Relaxed surfaces of LiRu7 (P-3m1)

Miller indices refer to the conventional cell with roughly a = 2.7 Å, c = 34.9 Å. A slab's termination, or an adsorbate's site, needn't be the most stable one. Unless it was free, the lattice is the bulk crystal's, which may come from another functional.

A (0001) slab (2 Li and 14 Ru atoms), relaxed in r2SCAN:
16
Lattice="2.7031 0 0 -1.3515 2.3409 0 0 0 46.5097" pbc="T T F"
Li 0 1.561 7.3
Ru 1.352 0.78 9.451
Ru 0 1.561 11.52
Ru 1.352 0.78 13.65
Ru 0 1.561 15.8
Ru 1.352 0.78 17.927
Ru 0 1.561 20.054
Ru 1.352 0.78 22.189
Ru 0 1.561 24.321
Ru 1.352 0.78 26.456
Ru 0 1.561 28.583
Ru 1.352 0.78 30.71
Ru 0 1.561 32.859
Ru 1.352 0.78 34.989
Ru 0 1.561 37.059
Li 1.352 0.78 39.21

A (01-11) slab (10 Li and 70 Ru atoms), relaxed in r2SCAN:
80
Lattice="2.7031 0 0 -1.3515 34.8852 0 0 0 26.3937" pbc="T T F"
Ru 1.352 31.096 7.384
Li 0 33.436 7.405
Ru 1.352 26.939 7.593
Ru 1.352 22.719 7.874
Ru 0 29.088 8.139
Ru 1.352 18.484 8.166
Ru 1.352 14.248 8.439
Ru 0 24.872 8.437
Li 1.352 1.806 8.588
Ru 0 20.648 8.71
Ru 1.352 10.006 8.76
Ru 1.352 5.758 9.002
Ru 0 16.412 8.993
Ru 0 12.181 9.27
Ru 0 31.301 9.507
Ru 0 7.9 9.572
Ru 0 27.109 9.827
Ru 0 3.772 9.915
Li 1.352 33.596 9.988
Ru 0 22.865 10.107
Ru 0 18.631 10.392
Ru 1.352 29.291 10.452
Ru 0 14.389 10.67
Ru 1.352 25.029 10.744
Ru 0 10.155 10.958
Ru 1.352 20.806 11.021
Li 0 1.525 11.229
Ru 0 5.916 11.273
Ru 1.352 16.564 11.304
Ru 1.352 12.327 11.585
Ru 1.352 8.065 11.886
Ru 1.352 31.475 11.88
Ru 1.352 3.882 12.17
Ru 1.352 27.285 12.17
Ru 1.352 23.024 12.462
Li 0 33.764 12.583
Ru 1.352 18.791 12.743
Ru 0 29.468 12.787
Ru 1.352 14.549 13.019
Ru 0 25.197 13.084
Ru 1.352 10.316 13.309
Ru 0 20.964 13.375
Ru 1.352 6.045 13.606
Ru 0 16.722 13.651
Li 1.352 1.75 13.811
Ru 0 12.489 13.932
Ru 0 8.228 14.224
Ru 0 31.631 14.223
Ru 0 4.039 14.513
Ru 0 27.448 14.508
Ru 0 23.186 14.808
Ru 0 18.949 15.089
Ru 1.352 29.598 15.121
Li 1.352 33.989 15.165
Ru 0 14.707 15.372
Ru 1.352 25.359 15.436
Ru 0 10.485 15.65
Ru 1.352 21.125 15.724
Ru 0 6.222 15.942
Ru 1.352 16.883 16.001
Ru 1.352 12.649 16.286
Li 0 1.917 16.406
Ru 1.352 31.741 16.479
Ru 1.352 8.405 16.567
Ru 1.352 27.613 16.821
Ru 1.352 4.213 16.887
Ru 1.352 23.333 17.124
Ru 1.352 19.101 17.401
Ru 0 29.756 17.392
Ru 0 25.507 17.633
Ru 1.352 14.865 17.684
Li 0 33.708 17.806
Ru 1.352 10.641 17.957
Ru 0 21.266 17.955
Ru 0 17.029 18.228
Ru 1.352 6.425 18.255
Ru 0 12.795 18.519
Ru 0 8.575 18.8
Li 1.352 2.077 18.989
Ru 0 4.418 19.01

A (10-12) slab (10 Li and 70 Ru atoms), relaxed in r2SCAN:
80
Lattice="2.7031 0 0 0 35.12 0 0 0 27.6006" pbc="T T F"
Ru 1.352 5.696 7.167
Ru 0 3.554 7.63
Ru 1.352 9.849 7.823
Ru 0 7.641 8.196
Li 0 1.051 8.331
Ru 1.352 14.046 8.418
Ru 0 11.845 8.796
Ru 1.352 18.245 9.034
Li 1.352 32.848 9.228
Ru 0 5.284 9.402
Ru 0 16.046 9.41
Ru 1.352 22.454 9.642
Ru 1.352 3.128 9.841
Ru 0 9.518 10.021
Ru 0 20.249 10.02
Ru 1.352 26.652 10.278
Ru 1.352 7.281 10.477
Ru 0 13.712 10.626
Ru 0 24.444 10.647
Li 1.352 0.645 10.884
Ru 1.352 30.766 10.927
Ru 1.352 11.507 11.091
Ru 0 17.916 11.241
Ru 0 28.661 11.271
Ru 1.352 4.94 11.718
Ru 1.352 15.704 11.702
Li 0 32.977 11.754
Ru 0 22.125 11.852
Ru 0 2.774 12.148
Ru 1.352 9.171 12.347
Ru 1.352 19.913 12.31
Ru 0 26.338 12.481
Ru 0 6.931 12.79
Ru 1.352 24.104 12.933
Ru 1.352 13.37 12.958
Ru 0 30.504 13.089
Li 0 0.369 13.408
Ru 0 11.161 13.416
Ru 1.352 17.577 13.572
Ru 1.352 28.335 13.566
Ru 0 4.6 14.034
Ru 0 15.359 14.029
Ru 1.352 21.774 14.185
Li 1.352 32.567 14.193
Ru 1.352 2.432 14.511
Ru 0 19.565 14.642
Ru 0 8.832 14.668
Ru 1.352 26.004 14.81
Ru 1.352 6.597 15.12
Ru 0 13.022 15.29
Ru 0 23.764 15.254
Ru 1.352 30.161 15.452
Ru 1.352 10.811 15.749
Li 1.352 35.079 15.846
Ru 0 17.231 15.898
Ru 0 27.995 15.883
Ru 1.352 4.275 16.329
Ru 1.352 15.02 16.36
Ru 0 21.429 16.51
Ru 0 2.169 16.673
Li 0 32.291 16.716
Ru 1.352 8.491 16.954
Ru 1.352 19.224 16.975
Ru 0 25.654 17.123
Ru 0 6.283 17.322
Ru 1.352 12.686 17.58
Ru 1.352 23.417 17.58
Ru 0 29.808 17.759
Ru 0 10.482 17.959
Ru 1.352 16.89 18.191
Ru 1.352 27.651 18.198
Li 0 0.088 18.373
Ru 0 14.69 18.567
Ru 1.352 21.091 18.804
Ru 0 18.889 19.183
Li 1.352 31.884 19.27
Ru 1.352 25.295 19.405
Ru 0 23.086 19.778
Ru 1.352 29.382 19.971
Ru 0 27.24 20.434

A (10-10) slab (10 Li and 70 Ru atoms), relaxed in r2SCAN:
80
Lattice="2.7031 0 0 0 34.8065 0 0 0 24.564" pbc="T T F"
Li 1.352 2.071 6.562
Ru 1.352 5.71 7.344
Ru 1.352 14.196 7.317
Ru 1.352 18.437 7.3
Ru 1.352 22.683 7.27
Ru 1.352 26.917 7.25
Ru 1.352 31.074 7.297
Ru 1.352 9.95 7.378
Li 0 33.448 7.525
Ru 0 29.028 7.934
Ru 0 12.087 8.022
Ru 0 16.32 8.004
Ru 0 20.563 7.976
Ru 0 24.799 7.963
Ru 0 3.686 8.139
Ru 0 7.801 8.061
Li 0 1.334 9.183
Ru 0 31.152 9.43
Ru 0 18.448 9.534
Ru 0 22.69 9.507
Ru 0 26.943 9.491
Ru 0 5.724 9.639
Ru 0 9.965 9.583
Ru 0 14.2 9.557
Li 1.352 33.368 10.183
Ru 1.352 12.089 10.345
Ru 1.352 16.331 10.32
Ru 1.352 20.58 10.293
Ru 1.352 24.809 10.275
Ru 1.352 29.088 10.251
Ru 1.352 3.631 10.397
Ru 1.352 7.826 10.382
Li 1.352 1.378 11.819
Ru 1.352 26.973 11.837
Ru 1.352 31.168 11.826
Ru 1.352 9.975 11.942
Ru 1.352 14.217 11.911
Ru 1.352 18.463 11.89
Ru 1.352 22.702 11.867
Ru 1.352 5.701 11.969
Ru 0 24.831 12.622
Ru 0 29.106 12.595
Ru 0 3.638 12.738
Ru 0 7.834 12.727
Ru 0 12.104 12.697
Ru 0 16.344 12.674
Ru 0 20.589 12.653
Li 0 33.429 12.745
Ru 0 18.476 14.244
Ru 0 22.717 14.219
Ru 0 26.981 14.182
Ru 0 31.175 14.167
Ru 0 5.719 14.313
Ru 0 9.997 14.289
Ru 0 14.227 14.271
Li 0 1.439 14.381
Ru 1.352 29.082 14.925
Ru 1.352 16.359 15.031
Ru 1.352 20.607 15.007
Ru 1.352 24.841 14.981
Ru 1.352 3.655 15.134
Ru 1.352 7.863 15.073
Ru 1.352 12.116 15.057
Li 1.352 33.472 15.381
Ru 1.352 31.121 16.425
Ru 1.352 22.72 16.542
Ru 1.352 27.006 16.503
Ru 1.352 5.779 16.63
Ru 1.352 10.007 16.601
Ru 1.352 14.244 16.588
Ru 1.352 18.487 16.56
Li 1.352 1.358 17.039
Ru 0 20.611 17.247
Ru 0 24.857 17.186
Ru 0 29.096 17.22
Ru 0 3.732 17.267
Ru 0 7.89 17.314
Ru 0 12.124 17.294
Ru 0 16.37 17.264
Li 0 32.735 18.002

A (10-11) slab (10 Li and 70 Ru atoms), relaxed in r2SCAN with the first 32 atoms held:
80
Lattice="2.7031 0 0 1.3515 34.8852 0 0 0 26.4049" pbc="T T F"
Ru 1.352 11.789 11.044
Ru 2.703 22.467 10.98
Ru 1.352 16.038 11.329
Ru 2.703 26.738 11.267
Ru 2.703 30.927 11.549
Ru 1.352 20.296 11.616
Li 1.352 0.989 11.881
Ru 1.352 24.538 11.901
Ru 1.352 5.295 12.171
Ru 1.352 28.804 12.188
Ru 1.352 9.562 12.458
Li 1.352 33.111 12.478
Ru 1.352 13.804 12.743
Ru 2.703 3.173 12.81
Ru 1.352 18.062 13.03
Ru 2.703 7.362 13.092
Ru 1.352 22.31 13.315
Ru 2.703 11.632 13.379
Ru 1.352 26.581 13.603
Ru 2.703 15.881 13.665
Ru 1.352 30.77 13.884
Ru 2.703 20.139 13.951
Li 2.703 0.832 14.217
Ru 2.703 24.381 14.237
Ru 2.703 5.138 14.507
Ru 2.703 28.647 14.524
Ru 2.703 9.405 14.794
Li 2.703 32.954 14.813
Ru 1.352 3.016 15.146
Ru 2.703 13.647 15.079
Ru 1.352 7.205 15.428
Ru 2.703 17.905 15.365
Li 1.352 1.888 6.641
Li 1.352 32.996 7.55
Ru 1.352 5.621 7.579
Ru 1.352 9.874 7.918
Ru 2.703 3.532 8.22
Ru 1.352 14.124 8.175
Ru 2.703 7.671 8.434
Ru 1.352 18.37 8.471
Ru 2.703 11.963 8.719
Ru 1.352 22.621 8.751
Ru 2.703 16.2 9.013
Ru 1.352 26.863 9.045
Li 2.703 1.094 9.177
Ru 2.703 20.452 9.298
Ru 1.352 31.025 9.359
Ru 2.703 24.691 9.594
Ru 2.703 5.475 9.852
Ru 2.703 28.951 9.867
Ru 2.703 9.726 10.113
Li 2.703 33.268 10.064
Ru 2.703 13.963 10.402
Ru 1.352 3.331 10.464
Ru 1.352 7.526 10.744
Ru 2.703 18.218 10.691
Ru 1.352 11.474 15.721
Ru 2.703 22.142 15.667
Ru 2.703 26.407 15.946
Ru 1.352 15.725 16.004
Ru 2.703 30.6 16.235
Ru 1.352 19.973 16.298
Ru 1.352 24.21 16.579
Li 1.352 0.678 16.738
Ru 1.352 5.02 16.817
Ru 1.352 28.487 16.854
Ru 1.352 9.25 17.101
Ru 2.703 2.942 17.307
Ru 1.352 13.492 17.397
Li 1.352 32.758 17.491
Ru 2.703 7.082 17.661
Ru 1.352 17.737 17.683
Ru 2.703 11.319 17.945
Ru 1.352 21.98 17.978
Ru 2.703 15.569 18.227
Ru 1.352 26.227 18.246
Ru 2.703 19.809 18.522
Ru 1.352 30.353 18.474
Ru 2.703 24.051 18.793
Ru 2.703 28.252 19.11

A (10-11) slab (10 Li and 70 Ru atoms), relaxed in r2SCAN with the first 30 atoms held:
80
Lattice="2.7031 0 0 1.3515 34.8852 0 0 0 26.1152" pbc="T T F"
Ru 1.352 16.038 11.04
Ru 2.703 26.738 10.977
Ru 1.352 20.296 11.326
Ru 2.703 30.927 11.259
Li 1.352 0.989 11.592
Ru 1.352 24.538 11.611
Ru 1.352 5.295 11.881
Ru 1.352 28.804 11.898
Ru 1.352 9.562 12.168
Li 1.352 33.111 12.188
Ru 2.703 3.173 12.521
Ru 1.352 13.804 12.454
Ru 1.352 18.062 12.74
Ru 2.703 7.362 12.802
Ru 1.352 22.31 13.026
Ru 2.703 11.632 13.09
Ru 1.352 26.581 13.313
Ru 2.703 15.881 13.375
Ru 1.352 30.77 13.595
Ru 2.703 20.139 13.662
Li 2.703 0.832 13.927
Ru 2.703 24.381 13.947
Ru 2.703 5.138 14.217
Ru 2.703 28.647 14.234
Ru 2.703 9.405 14.504
Li 2.703 32.954 14.524
Ru 2.703 13.647 14.789
Ru 1.352 3.016 14.856
Ru 1.352 7.205 15.138
Ru 2.703 17.905 15.076
Li 1.352 32.773 7.224
Ru 1.352 5.676 7.302
Ru 1.352 9.886 7.617
Ru 2.703 3.573 7.937
Ru 1.352 14.132 7.888
Ru 2.703 7.707 8.159
Ru 1.352 18.374 8.181
Ru 2.703 11.959 8.427
Ru 1.352 22.621 8.461
Ru 2.703 16.206 8.723
Li 2.703 1.113 8.847
Ru 1.352 26.859 8.754
Ru 2.703 20.453 9.01
Ru 1.352 30.999 9.061
Ru 2.703 24.691 9.304
Ru 2.703 5.447 9.553
Ru 2.703 28.944 9.58
Li 2.703 33.26 9.744
Ru 2.703 9.73 9.827
Ru 2.703 13.969 10.107
Ru 1.352 3.332 10.17
Ru 2.703 18.217 10.402
Ru 1.352 7.532 10.458
Ru 1.352 11.799 10.738
Ru 2.703 22.471 10.686
Ru 1.352 11.472 15.429
Ru 2.703 22.144 15.377
Ru 1.352 15.726 15.714
Ru 2.703 26.411 15.657
Ru 2.703 30.611 15.946
Ru 1.352 19.974 16.008
Ru 1.352 24.212 16.289
Li 1.352 0.682 16.371
Ru 1.352 4.998 16.535
Ru 1.352 28.495 16.563
Ru 1.352 9.252 16.811
Ru 2.703 2.944 17.054
Ru 1.352 13.49 17.105
Li 1.352 32.83 17.269
Ru 2.703 7.084 17.361
Ru 1.352 17.736 17.392
Ru 2.703 11.322 17.655
Ru 1.352 21.983 17.688
Ru 2.703 15.569 17.935
Ru 1.352 26.235 17.956
Ru 2.703 19.81 18.228
Ru 1.352 30.369 18.179
Ru 2.703 24.057 18.499
Ru 2.703 28.267 18.813
Li 2.703 1.17 18.891

A (01-12) slab (10 Li and 70 Ru atoms), relaxed in r2SCAN with the first 36 atoms held:
80
Lattice="2.7031 0 0 0 35.12 0 0 0 28.1538" pbc="T T F"
Ru 0 3.776 11.664
Ru 1.352 20.94 11.717
Ru 0 14.492 11.797
Ru 1.352 31.656 11.85
Ru 1.352 16.711 12.286
Li 0 33.982 12.325
Ru 0 10.278 12.364
Ru 1.352 27.495 12.41
Ru 0 6.04 12.934
Ru 1.352 12.491 12.853
Ru 0 29.704 12.9
Ru 1.352 23.253 12.98
Ru 1.352 8.249 13.424
Li 0 1.762 13.509
Ru 1.352 19.033 13.548
Ru 0 25.466 13.47
Ru 1.352 4.088 13.984
Ru 0 21.252 14.037
Ru 1.352 14.804 14.117
Ru 0 31.969 14.17
Ru 0 17.023 14.606
Li 1.352 34.294 14.645
Ru 1.352 10.59 14.684
Ru 0 27.807 14.73
Ru 0 12.803 15.173
Ru 1.352 30.016 15.22
Ru 1.352 6.352 15.254
Ru 0 23.565 15.3
Ru 0 8.561 15.744
Li 1.352 2.074 15.829
Ru 1.352 25.778 15.79
Ru 0 19.345 15.868
Ru 0 4.4 16.304
Ru 0 15.116 16.437
Ru 1.352 21.564 16.357
Ru 1.352 32.281 16.49
Li 0 33.207 7.26
Ru 1.352 30.932 7.368
Ru 1.352 26.823 7.871
Ru 0 29 8.281
Ru 1.352 22.629 8.438
Ru 0 24.821 8.855
Ru 1.352 18.418 9.018
Ru 0 20.617 9.414
Ru 0 31.313 9.479
Ru 1.352 14.203 9.583
Li 1.352 33.574 9.885
Ru 0 16.402 9.987
Ru 0 27.15 10.094
Ru 1.352 9.984 10.181
Ru 0 12.19 10.548
Ru 1.352 29.379 10.568
Li 1.352 1.595 10.725
Ru 1.352 5.743 10.692
Ru 0 22.928 10.652
Ru 0 7.928 11.125
Ru 1.352 25.134 11.142
Ru 0 18.716 11.226
Ru 1.352 17.341 16.928
Ru 0 10.922 17.011
Ru 1.352 28.128 17.029
Li 0 34.461 17.428
Ru 1.352 13.129 17.502
Ru 0 30.313 17.462
Ru 0 6.678 17.586
Ru 1.352 23.866 17.606
Ru 0 26.072 17.973
Ru 1.352 8.907 18.06
Ru 1.352 19.654 18.167
Li 0 2.482 18.269
Ru 0 21.853 18.571
Ru 1.352 4.743 18.675
Ru 1.352 15.439 18.739
Ru 0 17.638 19.136
Ru 1.352 11.235 19.299
Ru 0 13.427 19.716
Ru 1.352 7.056 19.873
Ru 0 9.233 20.282
Ru 0 5.124 20.786
Li 1.352 2.849 20.894

A (10-13) slab (10 Li and 70 Ru atoms), relaxed in r2SCAN with the first 32 atoms held:
80
Lattice="2.7031 0 0 1.3515 35.508 0 0 0 26.7084" pbc="T T F"
Ru 2.703 13.305 11.191
Li 1.352 32.942 11.173
Ru 1.352 26.32 11.429
Ru 1.352 11.068 11.536
Ru 1.352 4.482 11.799
Ru 2.703 24.056 11.769
Ru 2.703 17.488 12.035
Ru 2.703 2.294 12.154
Ru 1.352 30.436 12.26
Ru 1.352 15.242 12.378
Ru 1.352 8.674 12.645
Ru 2.703 28.248 12.614
Ru 2.703 21.662 12.878
Ru 2.703 6.41 12.984
Ru 1.352 19.425 13.222
Li 1.352 35.296 13.24
Ru 1.352 12.842 13.486
Li 2.703 32.479 13.468
Ru 2.703 25.857 13.724
Ru 2.703 10.605 13.831
Ru 2.703 4.019 14.094
Ru 1.352 23.593 14.063
Ru 1.352 17.025 14.33
Ru 1.352 1.831 14.449
Ru 2.703 29.973 14.554
Ru 2.703 14.779 14.673
Ru 2.703 8.211 14.94
Ru 1.352 27.785 14.909
Ru 1.352 21.199 15.172
Ru 1.352 5.947 15.279
Ru 2.703 18.962 15.517
Li 2.703 34.833 15.535
Ru 1.352 5.476 7.298
Ru 2.703 18.4 7.552
Ru 2.703 3.31 7.657
Ru 1.352 16.193 7.899
Li 2.703 0.777 8.216
Ru 1.352 9.591 8.18
Ru 2.703 7.368 8.426
Ru 2.703 22.577 8.389
Ru 1.352 20.346 8.648
Li 2.703 33.017 8.627
Ru 1.352 13.755 8.947
Ru 2.703 26.738 9.245
Ru 2.703 11.563 9.255
Ru 2.703 4.956 9.51
Ru 1.352 24.513 9.499
Ru 1.352 17.917 9.732
Ru 1.352 2.775 9.836
Ru 2.703 15.7 10.088
Ru 2.703 30.816 10.11
Ru 2.703 9.148 10.34
Ru 1.352 28.695 10.333
Ru 1.352 22.137 10.569
Ru 1.352 6.887 10.687
Li 1.352 0.261 10.755
Ru 2.703 19.892 10.912
Ru 2.703 12.385 15.782
Ru 1.352 25.379 16.023
Li 1.352 32.007 15.951
Ru 1.352 10.164 16.132
Ru 1.352 3.582 16.372
Ru 2.703 23.116 16.36
Ru 2.703 1.458 16.601
Ru 2.703 16.542 16.605
Ru 1.352 14.345 16.912
Ru 1.352 29.494 16.872
Ru 1.352 7.756 17.204
Ru 2.703 27.313 17.198
Ru 2.703 20.722 17.446
Ru 2.703 5.53 17.472
Ru 1.352 18.513 17.697
Ru 1.352 11.891 17.96
Li 1.352 34.763 18.084
Ru 2.703 9.686 18.321
Ru 2.703 24.896 18.282
Ru 1.352 22.666 18.534
Li 2.703 31.491 18.488
Ru 2.703 28.955 19.052
Ru 1.352 26.789 19.406

A (01-13) slab (10 Li and 70 Ru atoms), relaxed in r2SCAN with the first 50 atoms held:
80
Lattice="2.7031 0 0 -1.3515 35.508 0 0 0 29.8238" pbc="T T F"
Ru 1.352 9.909 11.414
Ru 1.352 25.136 11.526
Ru 0 12.149 11.758
Ru 1.352 31.671 11.799
Ru 0 18.722 12.024
Li 0 34.022 12.121
Ru 1.352 5.717 12.26
Ru 1.352 20.969 12.367
Ru 0 7.953 12.605
Ru 1.352 27.555 12.63
Ru 0 14.539 12.868
Ru 0 29.791 12.975
Li 1.352 1.486 13.113
Ru 1.352 16.786 13.211
Ru 0 3.837 13.435
Ru 1.352 23.359 13.476
Ru 0 10.372 13.709
Ru 0 25.599 13.82
Ru 1.352 12.612 14.053
Ru 0 32.134 14.094
Ru 1.352 19.185 14.318
Li 1.352 34.485 14.416
Ru 0 6.18 14.554
Ru 0 21.432 14.661
Ru 1.352 8.416 14.899
Ru 0 28.018 14.924
Ru 1.352 15.002 15.162
Ru 1.352 30.254 15.269
Li 0 1.949 15.408
Ru 0 17.249 15.505
Ru 1.352 4.3 15.73
Ru 0 23.822 15.771
Ru 1.352 10.835 16.003
Ru 1.352 26.062 16.115
Ru 0 13.075 16.347
Ru 1.352 32.597 16.389
Ru 0 19.648 16.613
Li 0 34.948 16.71
Ru 1.352 6.643 16.849
Ru 1.352 21.895 16.956
Ru 0 8.879 17.194
Ru 1.352 28.481 17.219
Ru 0 15.465 17.457
Ru 0 30.717 17.564
Li 1.352 2.412 17.703
Ru 1.352 17.712 17.8
Ru 0 4.763 18.024
Ru 1.352 24.285 18.066
Ru 0 11.298 18.298
Ru 0 26.525 18.41
Li 0 32.838 6.957
Ru 1.352 30.642 7.373
Ru 1.352 26.576 8.14
Ru 0 28.774 8.403
Ru 1.352 22.443 8.987
Ru 0 24.655 9.262
Ru 0 31.164 9.446
Li 1.352 33.391 9.637
Ru 1.352 18.278 9.839
Ru 0 20.5 10.092
Ru 0 27.062 10.341
Ru 1.352 14.1 10.681
Ru 1.352 29.315 10.666
Ru 0 16.33 10.937
Ru 0 22.891 11.178
Ru 1.352 13.543 18.646
Ru 1.352 20.104 18.887
Ru 0 22.334 19.143
Ru 0 7.118 19.158
Ru 1.352 9.372 19.483
Ru 1.352 15.934 19.732
Ru 0 18.156 19.985
Li 0 3.043 20.187
Ru 1.352 5.27 20.378
Ru 1.352 11.779 20.562
Ru 0 13.991 20.837
Ru 1.352 7.66 21.421
Ru 0 9.858 21.683
Ru 0 5.791 22.45
Li 1.352 3.596 22.867

A (10-13) slab (10 Li and 70 Ru atoms), relaxed in r2SCAN with the first 54 atoms held:
80
Lattice="2.7031 0 0 1.3515 35.508 0 0 0 30.7104" pbc="T T F"
Ru 1.352 22.125 11.436
Ru 1.352 6.873 11.543
Li 1.352 0.251 11.799
Ru 2.703 19.888 11.781
Ru 2.703 13.305 12.045
Ru 1.352 26.32 12.283
Ru 1.352 11.068 12.39
Ru 2.703 24.056 12.622
Ru 1.352 4.482 12.653
Ru 2.703 17.488 12.889
Ru 2.703 2.294 13.008
Ru 1.352 30.436 13.113
Ru 1.352 15.242 13.232
Ru 1.352 8.674 13.499
Ru 2.703 28.248 13.468
Ru 2.703 21.662 13.731
Ru 2.703 6.41 13.838
Ru 1.352 19.425 14.076
Li 1.352 35.296 14.094
Ru 1.352 12.842 14.34
Li 2.703 32.479 14.322
Ru 2.703 25.857 14.578
Ru 2.703 10.605 14.685
Ru 2.703 4.019 14.948
Ru 1.352 23.593 14.917
Ru 1.352 17.025 15.184
Ru 1.352 1.831 15.302
Ru 2.703 29.973 15.408
Ru 2.703 14.779 15.527
Ru 2.703 8.211 15.793
Ru 1.352 27.785 15.763
Ru 1.352 21.199 16.026
Ru 1.352 5.947 16.133
Ru 2.703 18.962 16.371
Li 2.703 34.833 16.389
Ru 2.703 12.379 16.634
Li 1.352 32.016 16.616
Ru 1.352 25.394 16.872
Ru 1.352 10.142 16.979
Ru 1.352 3.556 17.242
Ru 2.703 23.13 17.212
Ru 2.703 16.562 17.478
Ru 2.703 1.368 17.597
Ru 1.352 29.51 17.703
Ru 1.352 14.316 17.821
Ru 1.352 7.748 18.088
Ru 2.703 27.322 18.057
Ru 2.703 20.736 18.321
Ru 2.703 5.484 18.427
Ru 1.352 18.499 18.665
Ru 1.352 11.916 18.929
Li 2.703 31.553 18.911
Ru 2.703 24.931 19.167
Ru 2.703 9.679 19.274
Li 1.352 3.472 6.233
Ru 1.352 5.473 8.127
Ru 2.703 3.306 8.475
Li 2.703 0.911 9.009
Ru 1.352 9.593 9.046
Ru 2.703 7.334 9.278
Ru 1.352 13.762 9.856
Ru 2.703 11.547 10.114
Ru 2.703 4.967 10.373
Ru 1.352 2.759 10.683
Ru 1.352 17.93 10.706
Ru 2.703 15.705 10.961
Ru 2.703 9.145 11.2
Ru 1.352 22.659 19.51
Ru 1.352 16.099 19.749
Ru 2.703 13.874 20.005
Ru 2.703 29.045 20.027
Ru 1.352 26.838 20.337
Ru 1.352 20.257 20.596
Ru 2.703 18.042 20.855
Ru 1.352 24.471 21.433
Ru 2.703 22.211 21.665
Li 1.352 30.893 21.701
Ru 1.352 28.498 22.235
Ru 2.703 26.331 22.583
Li 2.703 28.332 24.477

A (01-13) slab (10 Li and 70 Ru atoms), relaxed in r2SCAN:
80
Lattice="2.7031 0 0 -1.3515 35.508 0 0 0 26.4699" pbc="T T F"
Ru 1.352 22.397 7.292
Ru 0 24.592 7.642
Li 1.352 33.425 7.684
Ru 0 31.092 7.888
Ru 1.352 18.256 8.143
Ru 0 20.476 8.411
Li 0 1.4 8.476
Ru 0 5.304 8.47
Ru 0 27.018 8.645
Ru 1.352 7.494 8.837
Ru 1.352 29.202 8.925
Ru 1.352 14.104 8.998
Ru 0 16.322 9.246
Ru 0 22.883 9.49
Ru 1.352 3.462 9.634
Ru 1.352 9.929 9.838
Ru 1.352 25.086 9.835
Ru 1.352 31.603 9.962
Ru 0 12.125 10.085
Li 0 33.95 10.219
Ru 0 18.697 10.334
Ru 1.352 5.774 10.689
Ru 1.352 20.939 10.682
Ru 1.352 27.481 10.882
Ru 0 7.959 11.021
Li 1.352 1.395 11.161
Ru 0 14.535 11.166
Ru 0 29.741 11.176
Ru 1.352 16.779 11.518
Ru 1.352 23.333 11.805
Ru 0 3.865 11.852
Ru 0 10.369 12.045
Ru 0 25.56 12.124
Ru 1.352 12.619 12.348
Ru 0 32.095 12.301
Ru 1.352 19.181 12.646
Li 1.352 34.47 12.771
Ru 0 6.196 12.999
Ru 0 21.426 12.983
Ru 0 27.992 13.167
Ru 1.352 8.442 13.303
Ru 1.352 15.008 13.487
Ru 1.352 30.238 13.471
Li 0 1.964 13.699
Ru 0 17.253 13.824
Ru 0 23.815 14.121
Ru 1.352 4.339 14.169
Ru 1.352 10.874 14.346
Ru 1.352 26.065 14.424
Ru 1.352 32.569 14.618
Ru 0 13.101 14.665
Ru 0 19.655 14.952
Ru 1.352 6.692 15.294
Ru 1.352 21.899 15.304
Li 0 35.039 15.308
Ru 1.352 28.475 15.449
Ru 0 8.953 15.588
Ru 0 15.495 15.788
Ru 0 30.659 15.781
Ru 1.352 17.737 16.136
Li 1.352 2.484 16.251
Ru 1.352 24.309 16.384
Ru 0 4.831 16.508
Ru 0 11.348 16.635
Ru 0 26.505 16.632
Ru 0 32.972 16.836
Ru 1.352 13.551 16.98
Ru 1.352 20.112 17.224
Ru 0 7.231 17.545
Ru 0 22.33 17.472
Ru 0 28.94 17.633
Ru 1.352 9.416 17.825
Ru 1.352 31.13 18
Li 1.352 35.034 17.994
Ru 1.352 15.958 18.059
Ru 0 18.178 18.327
Ru 1.352 5.342 18.582
Li 0 3.009 18.786
Ru 1.352 11.842 18.828
Ru 0 14.037 19.178
